Relaxed point defects in Zr3Ge (P42/n)

Each is one defect in a periodic cell, named by the atoms that it adds and removes. Nearby atoms may have rearranged, and its site needn't be the most stable one. Unless it was free, the lattice is the bulk crystal's, which may come from another functional.

One interstitial Si atom (Ge16SiZr48), relaxed in r2SCAN with the lattice free:
65
Lattice="-0.1013 0.013 11.049 11.1167 -0.0082 5.4217 0.036 11.0893 -5.5113" pbc="T T T"
Zr 4.014 9.269 -1.704
Zr 1.6 7.412 -1.594
Zr 0.769 10.701 -1.408
Ge 2.335 5.007 -0.26
Zr 6.869 8.006 -0.252
Ge 7.879 10.614 0.148
Zr 1.243 2.457 0.172
Zr 4.034 7.156 0.596
Zr 6.398 5.102 1.335
Zr 0.406 6.344 1.337
Zr 1.874 9.424 1.277
Zr 5.21 10.311 1.264
Ge 6.082 7.823 2.46
Ge 10.606 8.764 2.502
Zr 3.069 1.212 2.569
Zr 2.447 4.341 2.592
Si 2.692 7.066 2.631
Ge 5.036 3.24 2.898
Zr 8.652 6.748 2.859
Zr 8.033 9.856 2.858
Ge 0.486 2.314 2.979
Zr 3.912 9.209 3.907
Zr 4.746 5.913 4.043
Zr 5.926 0.788 4.11
Zr 10.742 4.736 4.12
Zr 9.254 1.581 4.245
Zr 0.7 10.713 4.166
Zr 7.411 3.948 4.261
Zr 1.19 7.543 4.494
Ge 3.212 0.478 5.282
Ge 2.253 5.03 5.341
Zr 6.74 8.004 5.264
Zr 9.894 8.613 5.313
Zr 4.285 3.081 5.622
Zr 1.192 2.44 5.691
Ge 8.802 6.05 5.656
Ge 7.859 10.573 5.667
Zr 3.65 7.134 6.741
Zr 1.812 9.55 6.845
Zr 5.159 10.335 6.823
Zr 10.299 0.391 6.882
Zr 6.332 5.129 6.87
Zr 7.123 1.844 7.046
Zr 9.518 3.685 7.009
Zr 0.269 6.242 6.963
Ge 6.081 7.855 7.975
Ge 10.552 8.77 8.028
Zr 3.011 1.154 8.091
Zr 2.416 4.251 8.118
Ge 5.002 3.174 8.417
Zr 8.637 6.738 8.388
Zr 7.989 9.901 8.389
Ge 0.432 2.287 8.507
Zr 4.792 5.854 9.426
Zr 5.877 0.748 9.652
Zr 9.218 1.558 9.746
Zr 10.644 4.694 9.693
Zr 7.388 3.925 9.758
Ge 3.174 0.495 10.81
Zr 9.726 8.643 10.877
Zr 4.254 3.085 11.141
Ge 8.73 6.013 11.2
Zr 10.292 0.353 12.386
Zr 9.457 3.648 12.542
Zr 7.067 1.854 12.552
